Relaxed structures from a DFT study of these cases:
- Hf on Mo's site in MoSi2 (I4/mmm)
- Hf on Si's site in MoSi2 (I4/mmm)

They can include metastable forms and reference structures, such as a clean host or a free molecule. Learned potentials proposed many of the starting structures, and made any amorphous part.

A periodic cell (HfMo74Si150), relaxed in r2SCAN:
225
Lattice="-16.0086 0 0 0 16.0086 0 -8.0043 8.0043 -11.7282" pbc="T T T"
Si -22.389 9.628 -10.423
Si -19.208 9.607 -10.438
Si -16.009 9.606 -10.439
Si -12.81 9.607 -10.438
Si -9.628 9.628 -10.423
Si -22.41 12.81 -10.438
Si -19.207 12.81 -10.439
Si -16.009 12.808 -10.44
Si -12.81 12.81 -10.439
Si -9.607 12.81 -10.438
Si -22.411 16.009 -10.439
Si -19.209 16.009 -10.44
Si -16.009 16.009 -10.439
Si -12.808 16.009 -10.44
Si -9.606 16.009 -10.439
Si -22.41 19.208 -10.438
Si -19.207 19.207 -10.439
Si -16.009 19.209 -10.44
Si -12.81 19.207 -10.439
Si -9.607 19.208 -10.438
Si -22.389 22.389 -10.423
Si -19.208 22.41 -10.438
Si -16.009 22.411 -10.439
Si -12.81 22.41 -10.438
Si -9.628 22.389 -10.423
Si -20.808 8.004 -9.104
Si -17.609 8.004 -9.107
Si -14.408 8.004 -9.107
Si -11.209 8.004 -9.104
Si -8.004 8.004 -9.1
Si -20.809 11.208 -9.106
Si -17.609 11.207 -9.107
Si -14.408 11.207 -9.107
Si -11.208 11.208 -9.106
Si -8.004 11.209 -9.104
Si -20.81 14.408 -9.107
Si -17.609 14.408 -9.107
Si -14.408 14.408 -9.107
Si -11.207 14.408 -9.107
Si -8.004 14.408 -9.107
Si -20.81 17.609 -9.107
Si -17.609 17.609 -9.107
Si -14.408 17.609 -9.107
Si -11.207 17.609 -9.107
Si -8.004 17.609 -9.107
Si -20.809 20.809 -9.106
Si -17.609 20.81 -9.107
Si -14.408 20.81 -9.107
Si -11.208 20.809 -9.106
Si -8.004 20.808 -9.104
Mo -19.206 6.402 -7.816
Mo -16.009 6.403 -7.819
Mo -12.811 6.402 -7.816
Mo -9.615 6.393 -7.802
Mo -6.393 6.393 -7.802
Mo -19.206 9.607 -7.816
Mo -16.009 9.605 -7.819
Mo -12.811 9.607 -7.816
Mo -9.615 9.615 -7.802
Mo -6.393 9.615 -7.802
Mo -19.21 12.808 -7.819
Mo -16.009 12.806 -7.821
Mo -12.808 12.808 -7.819
Mo -9.607 12.811 -7.816
Mo -6.402 12.811 -7.816
Mo -19.211 16.009 -7.821
Mo -16.009 16.009 -7.821
Mo -12.806 16.009 -7.821
Mo -9.605 16.009 -7.819
Mo -6.403 16.009 -7.819
Mo -19.21 19.21 -7.819
Mo -16.009 19.211 -7.821
Mo -12.808 19.21 -7.819
Mo -9.607 19.206 -7.816
Mo -6.402 19.206 -7.816
Si -17.609 4.803 -6.531
Si -14.408 4.803 -6.531
Si -11.207 4.802 -6.528
Si -8.004 4.803 -6.528
Si -4.802 4.802 -6.528
Si -17.609 8.004 -6.53
Si -14.408 8.004 -6.53
Si -11.206 8.004 -6.528
Si -8.004 8.004 -6.534
Si -4.803 8.004 -6.528
Si -17.609 11.206 -6.531
Si -14.408 11.206 -6.531
Si -11.207 11.207 -6.528
Si -8.004 11.206 -6.528
Si -4.802 11.207 -6.528
Si -17.61 14.407 -6.53
Si -14.407 14.407 -6.53
Si -11.206 14.408 -6.531
Si -8.004 14.408 -6.53
Si -4.803 14.408 -6.531
Si -17.61 17.61 -6.53
Si -14.407 17.61 -6.53
Si -11.206 17.609 -6.531
Si -8.004 17.609 -6.53
Si -4.803 17.609 -6.531
Si -19.21 6.404 -5.197
Si -16.009 6.404 -5.198
Si -12.807 6.404 -5.197
Si -9.606 6.402 -5.198
Si -6.402 6.402 -5.198
Si -19.21 9.605 -5.197
Si -16.009 9.605 -5.198
Si -12.807 9.605 -5.197
Si -9.606 9.606 -5.198
Si -6.402 9.606 -5.198
Si -19.211 12.806 -5.201
Si -16.009 12.807 -5.2
Si -12.806 12.806 -5.201
Si -9.605 12.807 -5.197
Si -6.404 12.807 -5.197
Si -19.21 16.009 -5.2
Si -16.009 16.009 -5.194
Si -12.807 16.009 -5.2
Si -9.605 16.009 -5.198
Si -6.404 16.009 -5.198
Si -19.211 19.211 -5.201
Si -16.009 19.21 -5.2
Si -12.806 19.211 -5.201
Si -9.605 19.21 -5.197
Si -6.404 19.21 -5.197
Mo -17.611 4.807 -3.912
Mo -14.406 4.807 -3.912
Mo -11.205 4.803 -3.909
Mo -8.004 4.802 -3.907
Mo -4.803 4.803 -3.909
Mo -17.609 8.004 -3.909
Mo -14.408 8.004 -3.909
Mo -11.207 8.004 -3.907
Mo -8.004 8.004 -3.907
Mo -4.802 8.004 -3.907
Mo -17.611 11.201 -3.912
Mo -14.406 11.201 -3.912
Mo -11.205 11.205 -3.909
Mo -8.004 11.207 -3.907
Mo -4.803 11.205 -3.909
Mo -17.62 14.398 -3.926
Mo -14.398 14.398 -3.926
Mo -11.201 14.406 -3.912
Mo -8.004 14.408 -3.909
Mo -4.807 14.406 -3.912
Mo -17.62 17.62 -3.926
Mo -14.398 17.62 -3.926
Mo -11.201 17.611 -3.912
Mo -8.004 17.609 -3.909
Mo -4.807 17.611 -3.912
Si -16.009 3.205 -2.625
Si -12.805 3.204 -2.623
Si -9.605 3.203 -2.622
Si -6.404 3.203 -2.622
Si -3.204 3.204 -2.623
Si -16.009 6.404 -2.622
Si -12.806 6.404 -2.622
Si -9.605 6.404 -2.621
Si -6.404 6.404 -2.621
Si -3.203 6.404 -2.622
Si -16.009 9.605 -2.622
Si -12.806 9.605 -2.622
Si -9.605 9.605 -2.621
Si -6.404 9.605 -2.621
Si -3.203 9.605 -2.622
Si -16.009 12.804 -2.625
Si -12.805 12.805 -2.623
Si -9.605 12.806 -2.622
Si -6.404 12.806 -2.622
Si -3.204 12.805 -2.623
Si -16.009 16.009 -2.628
Si -12.804 16.009 -2.625
Si -9.605 16.009 -2.622
Si -6.404 16.009 -2.622
Si -3.205 16.009 -2.625
Si -14.385 1.624 -1.305
Si -11.203 1.603 -1.291
Si -8.004 1.602 -1.289
Si -4.805 1.603 -1.291
Si -1.624 1.624 -1.305
Si -14.406 4.805 -1.291
Si -11.203 4.806 -1.29
Si -8.004 4.804 -1.288
Si -4.806 4.806 -1.29
Si -1.603 4.805 -1.291
Si -14.407 8.004 -1.289
Si -11.205 8.004 -1.288
Si -8.004 8.004 -1.289
Si -4.804 8.004 -1.288
Si -1.602 8.004 -1.289
Si -14.406 11.203 -1.291
Si -11.203 11.203 -1.29
Si -8.004 11.205 -1.288
Si -4.806 11.203 -1.29
Si -1.603 11.203 -1.291
Si -14.385 14.385 -1.305
Si -11.203 14.406 -1.291
Si -8.004 14.407 -1.289
Si -4.805 14.406 -1.291
Si -1.624 14.385 -1.305
Mo -12.782 0 0
Mo -9.603 0 0
Mo -6.406 0 0
Mo -3.227 0 0
Hf 0 0 0
Mo -12.795 3.213 0
Mo -9.603 3.202 0
Mo -6.405 3.202 0
Mo -3.213 3.213 0
Mo 0 3.227 0
Mo -12.806 6.405 0
Mo -9.604 6.404 0
Mo -6.404 6.404 0
Mo -3.202 6.405 0
Mo 0 6.406 0
Mo -12.806 9.603 0
Mo -9.604 9.604 0
Mo -6.404 9.604 0
Mo -3.202 9.603 0
Mo 0 9.603 0
Mo -12.795 12.795 0
Mo -9.603 12.806 0
Mo -6.405 12.806 0
Mo -3.213 12.795 0
Mo 0 12.782 0

A periodic cell (HfMo75Si149), relaxed in r2SCAN:
225
Lattice="-16.0086 0 0 0 16.0086 0 -8.0043 8.0043 -11.7282" pbc="T T T"
Mo -11.249 8.047 -11.666
Mo -7.961 8.047 -11.666
Mo -11.249 20.768 -11.666
Mo -7.961 20.768 -11.666
Si -22.403 9.615 -10.429
Si -19.211 9.604 -10.441
Si -16.008 9.604 -10.441
Si -12.816 9.615 -10.429
Si -9.605 9.621 -10.415
Si -22.414 12.806 -10.441
Si -19.21 12.807 -10.444
Si -16.009 12.807 -10.444
Si -12.805 12.806 -10.441
Si -9.605 12.807 -10.439
Si -22.414 16.009 -10.441
Si -19.21 16.008 -10.444
Si -16.009 16.008 -10.444
Si -12.805 16.009 -10.441
Si -9.605 16.009 -10.439
Si -22.403 19.201 -10.429
Si -19.211 19.212 -10.441
Si -16.008 19.212 -10.441
Si -12.816 19.201 -10.429
Si -9.605 19.195 -10.415
Si -22.396 22.412 -10.415
Si -19.211 22.412 -10.439
Si -16.008 22.412 -10.439
Si -12.822 22.412 -10.415
Si -9.605 22.412 -10.389
Si -20.809 8.004 -9.102
Si -17.609 8.003 -9.107
Si -14.41 8.004 -9.102
Si -11.212 8.011 -9.084
Si -7.998 8.011 -9.084
Si -20.809 11.208 -9.108
Si -17.609 11.203 -9.112
Si -14.41 11.208 -9.108
Si -11.206 11.208 -9.102
Si -8.004 11.208 -9.102
Si -20.814 14.408 -9.112
Si -17.609 14.408 -9.114
Si -14.405 14.408 -9.112
Si -11.205 14.408 -9.107
Si -8.005 14.408 -9.107
Si -20.809 17.607 -9.108
Si -17.609 17.612 -9.112
Si -14.41 17.607 -9.108
Si -11.206 17.608 -9.102
Si -8.004 17.608 -9.102
Si -20.809 20.811 -9.102
Si -17.609 20.812 -9.107
Si -14.41 20.811 -9.102
Si -11.212 20.805 -9.084
Si -7.998 20.805 -9.084
Mo -19.21 6.403 -7.817
Mo -16.009 6.403 -7.817
Mo -12.811 6.403 -7.803
Mo -9.605 6.403 -7.816
Mo -6.399 6.403 -7.803
Mo -19.21 9.603 -7.821
Mo -16.008 9.603 -7.821
Mo -12.81 9.608 -7.812
Mo -9.605 9.609 -7.803
Mo -6.4 9.608 -7.812
Mo -19.214 12.803 -7.832
Mo -16.005 12.803 -7.832
Mo -12.805 12.807 -7.821
Mo -9.605 12.808 -7.817
Mo -6.405 12.807 -7.821
Mo -19.214 16.012 -7.832
Mo -16.005 16.012 -7.832
Mo -12.805 16.009 -7.821
Mo -9.605 16.008 -7.817
Mo -6.405 16.009 -7.821
Mo -19.21 19.212 -7.821
Mo -16.008 19.212 -7.821
Mo -12.81 19.207 -7.812
Mo -9.605 19.206 -7.803
Mo -6.4 19.207 -7.812
Si -17.609 14.408 -6.559
Si -17.609 4.804 -6.531
Si -14.41 4.802 -6.527
Si -11.207 4.802 -6.522
Si -8.004 4.802 -6.522
Si -4.801 4.802 -6.527
Si -17.609 8.003 -6.531
Si -14.41 8.005 -6.527
Si -11.207 8.005 -6.522
Si -8.004 8.005 -6.522
Si -4.801 8.005 -6.527
Si -17.609 11.201 -6.54
Si -14.406 11.204 -6.536
Si -11.206 11.208 -6.527
Si -8.004 11.208 -6.527
Si -4.804 11.204 -6.536
Si -14.403 14.408 -6.54
Si -11.204 14.408 -6.531
Si -8.006 14.408 -6.531
Si -4.807 14.408 -6.54
Si -17.609 17.614 -6.54
Si -14.406 17.611 -6.536
Si -11.206 17.608 -6.527
Si -8.004 17.608 -6.527
Si -4.804 17.611 -6.536
Si -19.21 6.403 -5.195
Si -16.009 6.403 -5.195
Si -12.809 6.403 -5.191
Si -9.605 6.403 -5.19
Si -6.401 6.403 -5.191
Si -19.209 9.598 -5.202
Si -16.009 9.598 -5.202
Si -12.801 9.599 -5.198
Si -9.605 9.607 -5.191
Si -6.409 9.599 -5.198
Si -19.213 12.804 -5.23
Si -16.006 12.804 -5.23
Si -12.8 12.808 -5.202
Si -9.605 12.807 -5.195
Si -6.411 12.808 -5.202
Si -19.213 16.011 -5.23
Si -16.006 16.011 -5.23
Si -12.8 16.008 -5.202
Si -9.605 16.008 -5.195
Si -6.411 16.008 -5.202
Si -19.209 19.218 -5.202
Si -16.009 19.218 -5.202
Si -12.801 19.216 -5.198
Si -9.605 19.208 -5.191
Si -6.409 19.216 -5.198
Mo -17.609 14.408 -4.016
Mo -17.609 4.805 -3.908
Mo -14.408 4.802 -3.908
Mo -11.206 4.803 -3.905
Mo -8.005 4.803 -3.905
Mo -4.803 4.802 -3.908
Mo -17.609 8.002 -3.908
Mo -14.408 8.005 -3.908
Mo -11.206 8.004 -3.905
Mo -8.005 8.004 -3.905
Mo -4.803 8.005 -3.908
Mo -17.609 11.189 -3.926
Mo -14.404 11.202 -3.915
Mo -11.207 11.206 -3.908
Mo -8.003 11.206 -3.908
Mo -4.806 11.202 -3.915
Mo -14.39 14.408 -3.926
Mo -11.203 14.408 -3.908
Mo -8.007 14.408 -3.908
Mo -4.82 14.408 -3.926
Mo -17.609 17.627 -3.926
Mo -14.404 17.613 -3.915
Mo -11.207 17.609 -3.908
Mo -8.003 17.609 -3.908
Mo -4.806 17.613 -3.915
Si -15.953 12.752 -2.68
Si -3.257 12.752 -2.68
Si -15.953 16.064 -2.68
Si -3.257 16.064 -2.68
Si -16.014 3.205 -2.619
Si -12.804 3.204 -2.621
Si -9.605 3.201 -2.619
Si -6.406 3.204 -2.621
Si -3.197 3.205 -2.619
Si -16.01 6.403 -2.619
Si -12.807 6.403 -2.619
Si -9.605 6.403 -2.618
Si -6.403 6.403 -2.619
Si -3.2 6.403 -2.619
Si -16.014 9.602 -2.619
Si -12.804 9.603 -2.621
Si -9.605 9.606 -2.619
Si -6.406 9.603 -2.621
Si -3.197 9.602 -2.619
Si -12.803 12.812 -2.619
Si -9.605 12.808 -2.619
Si -6.407 12.812 -2.619
Si -12.803 16.004 -2.619
Si -9.605 16.007 -2.619
Si -6.407 16.004 -2.619
Si -14.394 1.615 -1.285
Si -11.206 1.599 -1.287
Si -8.004 1.599 -1.287
Si -4.816 1.615 -1.285
Si -1.601 1.572 -1.283
Si -14.409 4.803 -1.287
Si -11.206 4.803 -1.287
Si -8.004 4.803 -1.287
Si -4.801 4.803 -1.287
Si -1.601 4.802 -1.286
Si -14.409 8.004 -1.287
Si -11.206 8.004 -1.287
Si -8.004 8.004 -1.287
Si -4.801 8.004 -1.287
Si -1.601 8.005 -1.286
Si -14.394 11.192 -1.285
Si -11.206 11.207 -1.287
Si -8.004 11.207 -1.287
Si -4.816 11.192 -1.285
Si -1.601 11.235 -1.283
Si -14.436 14.408 -1.283
Si -11.207 14.408 -1.286
Si -8.004 14.408 -1.286
Si -4.774 14.408 -1.283
Hf -1.601 14.408 -1.344
Mo -12.806 -0.001 0
Mo -9.605 -0.001 0.001
Mo -6.405 -0.001 0
Mo -12.804 3.204 0
Mo -9.605 3.2 -0.001
Mo -6.406 3.204 0
Mo -3.2 3.203 0
Mo -0.001 3.203 0
Mo -12.808 6.403 -0.001
Mo -9.605 6.403 -0.002
Mo -6.402 6.403 -0.001
Mo -3.201 6.403 0.001
Mo -0.001 6.403 0.001
Mo -12.804 9.603 0
Mo -9.605 9.607 -0.001
Mo -6.406 9.603 0
Mo -3.2 9.604 0
Mo -0.001 9.604 0
Mo -12.806 12.808 0
Mo -9.605 12.808 0.001
Mo -6.405 12.808 0
